Relaxed structures: R-3m Y2C(0001) on P63/mmc Be(0001)

12 cells of Y2C(0001) on 31 of Be(0001), with [1-100] along [11 -7 -4 0]; the film is strained by +0.7% and +0.7% in the plane and −0.2% along its normal. The learned potential PET-MAD placed the film on the substrate, for up to three pairs of terminations. DFT then relaxed up to 6 Å on each side of the interface, with the rest of the substrate held and the rest of the film rigid, and the same atoms of each slab alone.

The interface (186 Be, 24 C and 48 Y atoms), relaxed in r2SCAN+rVV10:
258
Lattice="-4.5228 11.7506 0 -7.9149 -9.7922 0 0 0 33.6" pbc="T T F"
Be -7.916 -8.486 6.638
Be -9.046 -6.527 6.638
Be -6.785 -6.527 6.638
Be -7.916 -4.569 6.638
Be -5.654 -4.569 6.638
Be -9.046 -2.611 6.638
Be -6.785 -2.611 6.638
Be -4.524 -2.611 6.638
Be -2.262 -2.611 6.638
Be -10.177 -0.652 6.638
Be -7.916 -0.652 6.638
Be -5.654 -0.652 6.638
Be -3.393 -0.652 6.638
Be -1.132 -0.652 6.638
Be -11.308 1.306 6.638
Be -9.046 1.306 6.638
Be -6.785 1.306 6.638
Be -4.524 1.306 6.638
Be -2.262 1.306 6.638
Be -10.177 3.265 6.638
Be -7.916 3.265 6.638
Be -5.654 3.265 6.638
Be -3.393 3.265 6.638
Be -9.046 5.223 6.638
Be -6.785 5.223 6.638
Be -4.524 5.223 6.638
Be -2.262 5.223 6.638
Be -7.916 7.182 6.638
Be -5.654 7.182 6.638
Be -3.393 7.182 6.638
Be -4.524 9.14 6.638
Be -7.915 -7.178 8.468
Be -9.046 -5.219 8.468
Be -6.784 -5.219 8.468
Be -4.523 -5.219 8.468
Be -10.176 -3.261 8.468
Be -7.915 -3.261 8.468
Be -5.654 -3.261 8.468
Be -3.392 -3.261 8.468
Be -9.046 -1.303 8.468
Be -6.784 -1.302 8.468
Be -4.523 -1.303 8.468
Be -2.261 -1.303 8.468
Be -10.176 0.656 8.468
Be -7.915 0.656 8.468
Be -5.654 0.656 8.468
Be -3.392 0.656 8.468
Be -1.131 0.656 8.468
Be -11.307 2.614 8.468
Be -9.046 2.614 8.468
Be -6.784 2.614 8.468
Be -4.523 2.614 8.468
Be -2.261 2.614 8.468
Be -10.176 4.573 8.468
Be -7.915 4.573 8.468
Be -5.654 4.573 8.468
Be -3.392 4.573 8.468
Be -6.784 6.531 8.468
Be -4.523 6.531 8.468
Be -5.654 8.49 8.468
Be -3.392 8.49 8.468
Be -4.523 10.448 8.468
Be -7.912 -8.485 10.253
Be -9.043 -6.527 10.253
Be -6.781 -6.526 10.253
Be -7.912 -4.568 10.253
Be -5.651 -4.568 10.253
Be -9.043 -2.61 10.253
Be -6.781 -2.61 10.253
Be -4.52 -2.61 10.253
Be -2.259 -2.61 10.253
Be -10.174 -0.651 10.253
Be -7.912 -0.651 10.253
Be -5.651 -0.651 10.253
Be -3.389 -0.651 10.253
Be -1.128 -0.651 10.253
Be -11.304 1.307 10.253
Be -9.043 1.307 10.253
Be -6.781 1.307 10.253
Be -4.52 1.307 10.253
Be -2.259 1.307 10.253
Be -10.173 3.266 10.253
Be -7.912 3.266 10.253
Be -5.651 3.266 10.253
Be -3.389 3.266 10.253
Be -9.043 5.224 10.253
Be -6.781 5.224 10.253
Be -4.52 5.224 10.253
Be -2.259 5.224 10.253
Be -7.912 7.183 10.253
Be -5.651 7.183 10.253
Be -3.389 7.183 10.253
Be -4.52 9.141 10.253
Be -10.168 -3.265 12.047
Be -6.775 -1.308 12.05
Be -10.167 0.652 12.047
Be -1.121 0.653 12.049
Be -10.168 4.569 12.05
Be -5.646 4.57 12.049
Be -5.644 8.487 12.047
Be -3.384 8.486 12.049
Be -7.906 -7.183 12.053
Be -9.037 -5.223 12.051
Be -6.775 -5.223 12.05
Be -4.514 -5.223 12.051
Be -7.906 -3.267 12.051
Be -5.646 -3.264 12.052
Be -3.383 -3.264 12.052
Be -9.037 -1.307 12.051
Be -4.513 -1.306 12.051
Be -2.254 -1.304 12.051
Be -7.904 0.652 12.051
Be -5.645 0.653 12.052
Be -3.383 0.652 12.053
Be -11.296 2.612 12.051
Be -9.036 2.61 12.052
Be -6.776 2.609 12.051
Be -4.513 2.611 12.052
Be -2.253 2.612 12.05
Be -7.904 4.57 12.052
Be -3.385 4.567 12.052
Be -6.778 6.529 12.051
Be -4.514 6.528 12.051
Be -4.513 10.445 12.052
Be -7.904 -8.479 13.848
Be -9.038 -6.531 13.848
Be -6.78 -6.531 13.841
Be -5.653 -4.569 13.842
Be -9.033 -2.607 13.838
Be -6.78 -2.624 13.847
Be -4.527 -2.613 13.85
Be -2.268 -2.604 13.836
Be -10.173 -0.674 13.842
Be -5.65 -0.651 13.836
Be -1.126 -0.665 13.848
Be -7.926 -0.648 13.847
Be -11.312 1.311 13.838
Be -9.032 1.311 13.837
Be -2.26 1.305 13.835
Be -10.173 3.252 13.85
Be -7.912 3.27 13.848
Be -5.65 3.263 13.836
Be -9.043 5.225 13.844
Be -6.792 5.227 13.848
Be -4.51 5.232 13.846
Be -2.26 5.209 13.836
Be -7.903 7.187 13.849
Be -5.653 7.171 13.84
Be -3.409 7.191 13.841
Be -4.503 9.151 13.841
Be -7.925 -4.564 13.85
Be -3.382 -0.649 13.854
Be -6.783 1.297 13.854
Be -4.521 1.307 13.852
Be -3.398 3.27 13.854
Be -10.169 -3.267 15.541
Be -10.172 0.647 15.543
Be -5.644 8.481 15.545
Be -6.764 -5.22 15.63
Be -4.515 -5.242 15.638
Be -6.777 -1.297 15.59
Be -4.532 -1.327 15.642
Be -1.137 0.642 15.596
Be -6.784 2.629 15.638
Be -2.231 2.602 15.634
Be -10.184 4.572 15.635
Be -5.634 4.558 15.592
Be -7.903 -7.191 15.726
Be -9.069 -5.228 15.698
Be -7.925 -3.285 15.725
Be -5.654 -3.27 15.721
Be -3.37 -3.241 15.694
Be -9.041 -1.326 15.745
Be -2.231 -1.309 15.727
Be -7.917 0.63 15.732
Be -5.627 0.627 15.693
Be -3.377 0.675 15.695
Be -11.274 2.601 15.717
Be -9.021 2.582 15.698
Be -4.543 2.603 15.697
Be -7.903 4.574 15.72
Be -3.396 4.586 15.732
Be -6.783 6.548 15.721
Be -4.526 6.537 15.745
Be -4.499 10.446 15.746
Be -3.383 8.483 15.759
Y -7.689 -5.531 18.297
Y -4.3 -4.249 18.298
Y -7.121 -1.935 18.28
Y -3.744 -0.653 18.294
Y -9.973 0.347 18.254
Y -0.367 0.661 18.283
Y -6.571 1.646 18.293
Y -3.166 2.943 18.292
Y -9.409 3.926 18.298
Y -5.994 5.21 18.281
Y -2.592 6.538 18.252
Y -5.443 8.801 18.255
C -6.954 -7.499 19.634
C -6.377 -3.903 19.633
C -2.997 -2.611 19.623
C -9.204 -1.612 19.602
C -5.817 -0.308 19.629
C -2.432 0.981 19.63
C -8.647 1.977 19.623
C -5.242 3.268 19.629
C -1.848 4.575 19.622
C -8.076 5.55 19.635
C -4.68 6.851 19.603
C -4.133 10.451 19.604
Y -1.664 -0.981 20.95
Y -7.896 0.009 20.949
Y -3.923 4.911 20.948
Y -3.363 8.493 20.928
Y -5.625 -5.868 20.973
Y -8.452 -3.575 20.951
Y -5.06 -2.281 20.964
Y -4.495 1.313 20.962
Y -10.719 2.288 20.953
Y -1.099 2.621 20.964
Y -7.324 3.599 20.964
Y -6.749 7.184 20.953
Y -6.913 -7.505 24.308
Y -6.348 -3.914 24.308
Y -2.956 -2.609 24.308
Y -9.175 -1.629 24.308
Y -5.783 -0.324 24.308
Y -2.391 0.982 24.308
Y -8.61 1.961 24.308
Y -5.217 3.267 24.308
Y -1.825 4.572 24.308
Y -8.044 5.551 24.308
Y -4.652 6.857 24.308
Y -4.087 10.448 24.308
C -5.599 -5.872 25.689
C -8.426 -3.587 25.689
C -5.034 -2.282 25.689
C -1.642 -0.976 25.689
C -7.861 0.003 25.689
C -4.469 1.309 25.689
C -10.688 2.288 25.689
C -1.077 2.614 25.689
C -7.295 3.594 25.689
C -3.903 4.899 25.689
C -6.73 7.184 25.689
C -3.338 8.49 25.689
Y -7.668 -5.546 26.973
Y -4.276 -4.24 26.973
Y -7.103 -1.955 26.973
Y -3.711 -0.65 26.973
Y -9.93 0.33 26.973
Y -0.319 0.656 26.973
Y -6.538 1.635 26.973
Y -3.146 2.941 26.973
Y -9.364 3.92 26.973
Y -5.972 5.226 26.973
Y -2.58 6.531 26.973
Y -5.407 8.816 26.973

The strained slab of R-3m Y2C(0001) alone (24 C and 48 Y atoms), relaxed in r2SCAN+rVV10:
72
Lattice="-4.5228 11.7506 0 -7.9149 -9.7922 0 0 0 22.4" pbc="T T F"
Y -7.724 -5.533 6.924
Y -4.332 -4.228 6.924
Y -7.159 -1.943 6.924
Y -3.767 -0.637 6.924
Y -9.985 0.342 6.924
Y -0.374 0.668 6.924
Y -6.593 1.648 6.924
Y -3.201 2.953 6.924
Y -9.42 3.932 6.924
Y -6.028 5.238 6.924
Y -2.636 6.544 6.924
Y -5.462 8.829 6.924
C -6.97 -7.492 8.123
C -6.405 -3.901 8.123
C -3.013 -2.596 8.123
C -9.232 -1.616 8.123
C -5.839 -0.311 8.123
C -2.447 0.995 8.123
C -8.666 1.974 8.123
C -5.274 3.28 8.123
C -1.882 4.585 8.123
C -8.101 5.564 8.123
C -4.709 6.87 8.123
C -4.143 10.461 8.123
Y -5.652 -5.859 9.581
Y -8.478 -3.574 9.581
Y -5.086 -2.269 9.581
Y -1.694 -0.963 9.581
Y -7.913 0.016 9.581
Y -4.521 1.322 9.581
Y -10.74 2.301 9.581
Y -1.129 2.627 9.581
Y -7.348 3.607 9.581
Y -3.955 4.912 9.581
Y -6.782 7.197 9.581
Y -3.39 8.503 9.581
Y -6.966 -7.481 12.881
Y -6.401 -3.89 12.881
Y -3.009 -2.585 12.881
Y -9.227 -1.606 12.881
Y -5.835 -0.3 12.881
Y -2.443 1.006 12.881
Y -8.662 1.985 12.881
Y -5.27 3.291 12.881
Y -1.878 4.596 12.881
Y -8.097 5.575 12.881
Y -4.705 6.881 12.881
Y -4.139 10.472 12.881
C -5.652 -5.848 14.262
C -8.479 -3.563 14.262
C -5.087 -2.258 14.262
C -1.695 -0.952 14.262
C -7.913 0.027 14.262
C -4.521 1.333 14.262
C -10.74 2.312 14.262
C -1.129 2.638 14.262
C -7.348 3.618 14.262
C -3.956 4.923 14.262
C -6.783 7.208 14.262
C -3.391 8.514 14.262
Y -7.721 -5.522 15.546
Y -4.329 -4.216 15.546
Y -7.156 -1.931 15.546
Y -3.764 -0.626 15.546
Y -9.982 0.353 15.546
Y -0.371 0.68 15.546
Y -6.59 1.659 15.546
Y -3.198 2.965 15.546
Y -9.417 3.944 15.546
Y -6.025 5.25 15.546
Y -2.633 6.555 15.546
Y -5.46 8.84 15.546
